Relaxed surfaces of Nb7S12F (R3)

Miller indices refer to the conventional cell with roughly a = 12.1 Å, c = 17.9 Å. A slab's termination, or an adsorbate's site, needn't be the most stable one. Unless it was free, the lattice is the bulk crystal's, which may come from another functional.

A (0001) slab (4 F, 28 Nb and 48 S atoms), relaxed in r2SCAN+rVV10 with the first 40 atoms held:
80
Lattice="11.9607 0 0 -5.9803 10.3583 0 0 0 25.1616" pbc="T T F"
F 5.98 3.453 10.166
S 0.46 1.846 10.499
S -4.611 9.037 10.499
S 4.152 9.833 10.499
S 6.88 0.348 10.571
S 3.721 1.114 10.552
S 9.135 2.666 10.552
S 2.842 4.226 10.571
S -0.477 4.895 10.6
S 8.219 5.784 10.571
S 5.085 6.579 10.552
S 1.98 7.498 10.6
S -1.503 8.324 10.6
Nb 0 6.906 11.743
S -0.923 3.106 13.437
S 1.397 5.571 13.419
S -1.854 6.363 13.419
S 3.751 8.006 13.437
S 0.457 8.783 13.419
S -2.829 9.604 13.437
S 8.777 0.822 13.493
S 5.537 1.623 13.537
S 2.304 2.346 13.493
S 7.787 3.984 13.537
S 4.617 4.752 13.537
S 6.86 7.19 13.493
F 0 0 13.845
Nb 1.819 0.515 15.021
Nb 10.605 1.317 15.021
Nb 0.896 3.669 15.006
Nb -2.24 4.47 15.009
Nb 3.23 6.183 15.009
Nb 0 6.906 14.997
Nb -3.251 7.748 15.006
Nb 5.517 8.526 15.021
Nb 2.355 9.3 15.006
Nb -0.989 10.064 15.009
Nb 7.393 2.117 15.1
Nb 4.117 2.897 15.1
Nb 6.431 5.344 15.1
S 3.738 1.095 7.411
S 0.462 1.891 7.405
S 9.144 2.689 7.411
S 5.06 6.574 7.411
S -4.574 9.012 7.405
S 4.111 9.813 7.405
S 6.847 0.279 7.46
S 2.798 4.289 7.46
S -0.436 5.078 7.5
S 8.296 5.79 7.46
S 1.801 7.442 7.5
S -1.365 8.196 7.5
F 5.98 3.453 7.823
Nb 0 0 8.928
Nb 8.704 0.812 8.976
Nb 5.51 1.618 8.997
Nb 2.331 2.414 8.976
Nb -0.96 3.166 8.972
Nb 7.804 3.962 8.997
Nb 4.627 4.778 8.997
Nb 6.905 7.132 8.976
Nb 3.719 7.943 8.972
Nb -2.758 9.607 8.972
Nb 1.415 5.583 9.074
Nb -1.852 6.342 9.074
Nb 0.438 8.792 9.074
F 0 0 16.196
S 1.36 5.582 16.533
S -1.827 6.389 16.533
S 0.466 8.746 16.533
S 8.822 0.779 16.614
S 2.244 2.329 16.614
S -0.891 3.129 16.586
S 6.875 7.25 16.614
S 3.716 8.022 16.586
S -2.825 9.565 16.586
S 5.485 1.35 16.7
S 8.049 4.075 16.7
S 4.407 4.933 16.7
Nb 5.98 3.453 17.367

A (0001) slab (4 F, 28 Nb and 48 S atoms), relaxed in r2SCAN+rVV10 with the first 39 atoms held:
80
Lattice="11.9607 0 0 -5.9803 10.3583 0 0 0 25.6947" pbc="T T F"
Nb 0 6.906 10.644
Nb 1.819 0.515 10.668
Nb 10.605 1.317 10.668
Nb 7.393 2.117 10.747
Nb 4.117 2.897 10.747
Nb 0.896 3.669 10.654
Nb -2.24 4.47 10.656
Nb 6.431 5.344 10.747
Nb 3.23 6.183 10.656
Nb -3.251 7.748 10.654
Nb 5.517 8.526 10.668
Nb 2.355 9.3 10.654
Nb -0.989 10.064 10.656
F 0 0 11.842
S 8.822 0.773 12.247
S 2.239 2.331 12.247
S -0.896 3.126 12.228
S 1.369 5.584 12.175
S -1.829 6.381 12.175
S 6.88 7.254 12.247
S 3.721 8.02 12.228
S 0.46 8.752 12.175
S -2.825 9.571 12.228
S 5.503 1.442 12.276
S 7.96 4.045 12.276
S 4.478 4.871 12.276
Nb 5.98 3.453 13.419
S 7.377 2.118 15.095
S 4.126 2.91 15.095
S -2.229 4.553 15.113
S 6.438 5.33 15.095
S 3.151 6.151 15.113
S -0.923 10.012 15.113
S 1.807 0.531 15.213
S 10.597 1.299 15.213
S 0.88 3.737 15.169
S -3.184 7.728 15.169
S 5.537 8.528 15.213
S 2.304 9.251 15.169
Nb 0 6.906 7.784
S 1.414 5.541 8.991
S -1.889 6.363 8.991
S 0.475 8.813 8.991
S 8.789 0.826 9.132
S 2.301 2.334 9.132
S -0.923 3.114 9.074
S 6.851 7.199 9.132
S 3.745 8.002 9.074
S -2.822 9.601 9.074
S 5.526 1.629 9.182
S 7.787 3.971 9.182
S 4.628 4.758 9.182
F 0 0 9.491
F 0 6.906 15.521
Nb 6.851 0.197 16.688
Nb 3.72 0.991 16.698
Nb 9.242 2.726 16.698
Nb 5.98 3.453 16.666
Nb 2.725 4.327 16.688
Nb -0.449 5.069 16.699
Nb 8.365 5.834 16.688
Nb 4.979 6.641 16.698
Nb 1.815 7.435 16.699
Nb -1.366 8.212 16.699
Nb 0.448 1.916 16.766
Nb -4.545 9.012 16.766
Nb 4.097 9.788 16.766
F 0 6.906 17.869
S 7.374 2.121 18.191
S 4.13 2.912 18.191
S 6.437 5.326 18.191
S 1.848 0.559 18.288
S 10.553 1.321 18.288
S 0.903 3.799 18.29
S -2.239 4.546 18.27
S 3.163 6.146 18.27
S -3.142 7.677 18.29
S 5.54 8.479 18.288
S 2.239 9.241 18.29
S -0.924 10.024 18.27
